Relaxed point defects in Cu2InAlSe3S (P1)

Each is one defect in a periodic cell, named by the atoms that it adds and removes. Nearby atoms may have rearranged, and its site needn't be the most stable one. Unless it was free, the lattice is the bulk crystal's, which may come from another functional.

Ni in place of one Cu atom (Al6Cu11In6NiS6Se18, charge +1, atomic moments summing to 1.8 μB), relaxed in r2SCAN:
48
Lattice="-2.8523 8.4152 -5.608 2.8134 -8.4603 -5.61 -11.2391 -0.0007 -0.0001" pbc="T T T"
Ni -0.059 -0.052 -11.094
Se -7.051 -1.635 -9.961
Se -1.488 -1.646 -9.971
S -9.935 1.387 -9.979
S -4.371 1.376 -9.97
Cu -5.631 -3.014 -8.564
Cu -0.019 -2.985 -8.583
Cu -11.281 2.587 -8.596
Cu -5.657 2.609 -8.566
In -8.522 -0.114 -8.464
In -2.979 -0.058 -8.468
Se -7.025 -4.225 -6.998
Se -1.384 -4.247 -7.018
Se -10.033 -1.611 -7.002
Se -4.413 -1.621 -7.003
Se -7.043 1.397 -6.99
Se -1.42 1.383 -7.001
Se -10.076 4.022 -7.023
Se -4.424 3.994 -7.009
Al -5.702 -5.727 -5.685
Al -5.763 -0.14 -5.651
Al -0.14 -0.138 -5.655
Al -5.812 5.448 -5.701
Cu -2.81 -8.451 -5.607
Al -0.123 -5.756 -5.627
Cu -8.44 -2.811 -5.602
Cu -2.812 -2.82 -5.616
Cu -8.484 2.823 -5.62
Cu -2.845 2.802 -5.605
Al -11.398 5.475 -5.621
S -1.529 -1.409 -4.362
Se -9.856 1.208 -4.36
S -7.163 4.203 -4.359
Se -4.209 -4.407 -4.348
Se 1.396 -4.395 -4.341
S -7.16 -1.402 -4.343
Se -4.23 1.199 -4.348
S -1.541 4.185 -4.341
In -5.732 -2.874 -2.903
In -0.139 -2.875 -2.893
Cu -8.46 -0.166 -2.932
Cu -2.803 -0.161 -2.945
In -11.328 2.745 -2.885
In -5.737 2.742 -2.899
Se -9.866 -1.381 -1.351
Se -4.215 -1.407 -1.401
Se -7.196 1.226 -1.394
Se -1.555 1.188 -1.353

Ni in place of one Cu atom (Al6Cu11In6NiS6Se18, charge +3, atomic moments summing to 3.5 μB), loosely relaxed in r2SCAN:
48
Lattice="-2.8523 8.4152 -5.608 2.8134 -8.4603 -5.61 -11.2391 -0.0007 -0.0001" pbc="T T T"
Cu -11.288 -0.002 -11.178
Cu -5.673 -0.039 -11.208
Se -7.055 -1.637 -9.975
Se -1.434 -1.631 -9.963
S -9.94 1.416 -9.99
S -4.369 1.373 -9.964
Cu -5.63 -2.989 -8.562
Cu -0.042 -3.004 -8.557
Cu -5.654 2.615 -8.559
In -8.549 -0.11 -8.481
In -2.955 -0.099 -8.514
Ni -11.298 2.517 -8.536
Se -10.084 3.989 -7.052
Se -7.034 -4.207 -7.012
Se -1.394 -4.241 -6.978
Se -10.036 -1.63 -6.997
Se -4.404 -1.611 -6.995
Se -7.044 1.384 -7.007
Se -1.478 1.402 -6.954
Se -4.435 4.016 -7.007
Al -5.697 -5.719 -5.709
Al -11.423 5.483 -5.653
Al -5.783 5.489 -5.658
Al -0.104 -5.781 -5.646
Cu -8.465 -2.834 -5.591
Cu -2.821 -2.823 -5.601
Al -5.764 -0.143 -5.648
Al -0.109 -0.133 -5.638
Cu -8.485 2.806 -5.634
Cu -2.893 2.82 -5.57
Se -4.191 -4.41 -4.354
S -7.161 -1.416 -4.35
S -1.516 -1.408 -4.359
S -7.181 4.205 -4.367
Se 1.45 -4.434 -4.294
Se -9.83 1.217 -4.344
Se -4.238 1.203 -4.344
S -1.551 4.209 -4.34
Cu -2.828 -0.176 -2.955
In -5.715 -2.864 -2.911
In -0.1 -2.85 -2.859
Cu -8.437 -0.162 -2.941
In -11.352 2.752 -2.881
In -5.734 2.757 -2.891
Se -9.828 -1.363 -1.369
Se -4.218 -1.399 -1.393
Se -7.194 1.216 -1.399
Se -1.585 1.21 -1.396

Ni in place of one Cu atom (Al6Cu11In6NiS6Se18, atomic moments summing to 1 μB), relaxed in r2SCAN:
48
Lattice="-2.8523 8.4152 -5.608 2.8134 -8.4603 -5.61 -11.2391 -0.0007 -0.0001" pbc="T T T"
Ni -0.042 -0.041 -11.18
Se -7.05 -1.636 -9.959
Se -1.441 -1.63 -9.996
S -9.975 1.369 -10.013
S -4.367 1.383 -9.966
Cu -5.623 -3.006 -8.562
Cu -0.014 -2.992 -8.581
Cu -11.27 2.591 -8.602
Cu -5.653 2.616 -8.56
In -8.559 -0.079 -8.516
In -2.937 -0.084 -8.514
Se -7.021 -4.227 -6.999
Se -1.403 -4.222 -7.007
Se -10.027 -1.599 -7.009
Se -4.402 -1.603 -7.001
Se -7.045 1.383 -6.994
Se -1.417 1.379 -7.008
Se -10.056 4 -7.015
Se -4.423 4.01 -7.004
Al -5.731 -5.743 -5.663
Al -5.759 -0.136 -5.65
Al -0.136 -0.135 -5.653
Al -5.787 5.472 -5.668
Cu -2.807 -8.445 -5.607
Al -0.136 -5.737 -5.642
Cu -8.44 -2.803 -5.604
Cu -2.816 -2.804 -5.593
Cu -8.474 2.805 -5.602
Cu -2.84 2.801 -5.605
Al -11.382 5.459 -5.631
S -7.16 4.205 -4.357
Se -4.22 -4.408 -4.345
Se 1.393 -4.395 -4.343
S -7.149 -1.403 -4.343
S -1.512 -1.407 -4.345
Se -9.864 1.204 -4.333
Se -4.233 1.203 -4.342
S -1.534 4.189 -4.342
In -5.731 -2.875 -2.885
In -0.094 -2.857 -2.862
Cu -8.448 -0.175 -2.922
Cu -2.785 -0.154 -2.936
In -11.363 2.739 -2.856
In -5.731 2.753 -2.89
Se -4.203 -1.407 -1.396
Se -7.2 1.238 -1.392
Se -9.825 -1.405 -1.322
Se -1.585 1.229 -1.335

Ni in place of one Cu atom (Al6Cu11In6NiS6Se18, charge +2, atomic moments summing to 2.7 μB), loosely relaxed in r2SCAN:
48
Lattice="-2.8523 8.4152 -5.608 2.8134 -8.4603 -5.61 -11.2391 -0.0007 -0.0001" pbc="T T T"
Cu -11.282 -0.007 -11.183
Se -7.055 -1.643 -9.977
Se -1.44 -1.633 -9.959
S -9.923 1.392 -9.988
S -4.372 1.375 -9.965
Cu -5.629 -2.993 -8.566
Cu -0.036 -3 -8.557
Ni -11.274 2.534 -8.558
Cu -5.658 2.609 -8.557
In -8.527 -0.117 -8.474
In -2.957 -0.092 -8.516
Se -7.031 -4.213 -7.004
Se -1.396 -4.239 -6.984
Se -10.035 -1.624 -6.992
Se -4.395 -1.61 -7
Se -7.034 1.379 -6.992
Se -1.466 1.425 -6.984
Se -10.095 4 -7.035
Se -4.434 4.017 -7.012
Al -5.695 -5.721 -5.703
Al -5.781 5.482 -5.657
Cu -2.815 -8.45 -5.609
Al -0.117 -5.779 -5.65
Cu -8.471 -2.839 -5.582
Cu -2.814 -2.82 -5.604
Al -5.752 -0.146 -5.642
Al -0.116 -0.115 -5.646
Cu -8.483 2.805 -5.632
Cu -2.885 2.814 -5.58
Al -11.436 5.486 -5.637
Se -4.195 -4.411 -4.351
S -7.156 -1.421 -4.353
S -1.52 -1.397 -4.369
S -7.176 4.202 -4.366
Se 1.419 -4.428 -4.277
Se -9.84 1.22 -4.343
Se -4.236 1.206 -4.34
S -1.558 4.204 -4.332
Cu -8.435 -0.172 -2.951
Cu -2.828 -0.185 -2.956
In -5.717 -2.874 -2.91
In -0.125 -2.834 -2.853
In -11.357 2.754 -2.877
In -5.734 2.755 -2.895
Se -9.826 -1.373 -1.37
Se -4.219 -1.411 -1.389
Se -7.195 1.223 -1.405
Se -1.587 1.217 -1.395

Ni in place of one Cu atom (Al12Cu23In12NiS12Se36, charge -1), relaxed in r2SCAN:
96
Lattice="8.433 -8.46 -5.6099 5.5653 5.5805 -11.2173 5.643 5.6708 11.2187" pbc="T T T"
Se 12.608 -1.453 -12.611
Se 9.594 1.194 -12.602
Al 13.898 -2.968 -11.267
Al 8.24 2.698 -11.272
Cu 11.21 -5.658 -11.206
Cu 11.192 -0.025 -11.218
S 12.514 -4.241 -9.966
Se 9.794 -1.618 -9.962
S 6.875 1.394 -9.971
S 12.498 1.378 -9.964
Se 9.768 4.012 -9.95
Cu 11.212 -3.015 -8.566
Cu 11.196 2.618 -8.573
Cu 5.575 2.657 -8.593
In 8.285 -0.074 -8.505
In 13.92 -0.083 -8.485
In 8.243 5.601 -8.53
Se 9.828 -4.255 -7.011
Se 6.824 -1.602 -7.001
Se 12.436 -1.61 -6.999
Se 9.816 1.388 -6.996
Se 15.451 1.392 -7
Se 6.814 4.035 -7.007
Se 12.428 4.011 -7.005
Al 11.093 5.493 -5.65
Ni 8.442 -8.415 -5.594
Al 11.068 -5.793 -5.635
Cu 8.417 -2.826 -5.611
Cu 14.03 -2.818 -5.595
Al 5.473 -0.132 -5.65
Al 11.095 -0.138 -5.647
Cu 8.39 2.82 -5.606
Cu 14.029 2.811 -5.605
S 9.648 -7.078 -4.412
Se 7.018 -4.414 -4.358
S 4.091 -1.41 -4.358
S 9.715 -1.417 -4.354
S 15.341 -1.4 -4.359
Se 6.996 1.219 -4.352
Se 12.62 1.216 -4.355
S 9.705 4.217 -4.356
Se 6.985 6.84 -4.351
Se 12.625 6.825 -4.365
S 15.335 4.209 -4.349
Cu 8.443 -5.819 -2.97
Cu 8.418 -0.178 -2.96
Cu 14.045 -0.172 -2.956
Cu 8.418 5.461 -2.954
Cu 14.043 5.452 -2.958
In 5.504 -2.887 -2.893
In 11.135 -2.894 -2.886
Cu 2.782 -0.202 -2.943
In 5.483 2.749 -2.874
In 16.764 2.708 -2.911
In 11.118 2.754 -2.883
In 11.163 8.401 -2.867
Se 9.656 -4.408 -1.392
Se 7.032 -1.409 -1.393
Se 12.656 -1.41 -1.395
Se 4.014 1.22 -1.39
Se 9.639 1.231 -1.395
Se 15.261 1.228 -1.381
Se 7.024 4.228 -1.391
Se 12.646 4.232 -1.395
Se 9.638 6.875 -1.401
Cu 11.259 -5.602 0.013
Al 8.318 -2.929 -0.042
Al 13.939 -2.925 -0.03
Cu 5.606 0.013 0.008
Cu 11.232 0.014 -0.003
Al 8.3 2.704 -0.036
Al 13.917 2.7 -0.043
Cu 11.218 5.655 -0.003
Al 8.32 8.348 -0.021
S 12.526 1.437 1.237
Se 4.195 4.033 1.25
Se 9.874 9.731 1.197
S 12.562 -4.197 1.263
Se 9.84 -1.581 1.255
S 6.918 1.422 1.252
Se 9.822 4.057 1.256
Cu 11.246 2.666 2.65
Cu 11.289 -2.941 2.67
In 13.907 -0.069 2.741
In 8.339 -0.042 2.726
Cu 5.626 2.66 2.652
In 8.316 5.597 2.725
Se 4.25 1.433 4.234
Se 9.875 1.423 4.214
Se 6.851 4.067 4.215
Se 9.852 7.071 4.21
Se 12.531 -1.624 4.276
Al 11.162 -0.124 5.555
Cu 8.448 2.847 5.601
Se 7.021 6.885 6.873
Se 7.014 4.348 9.889
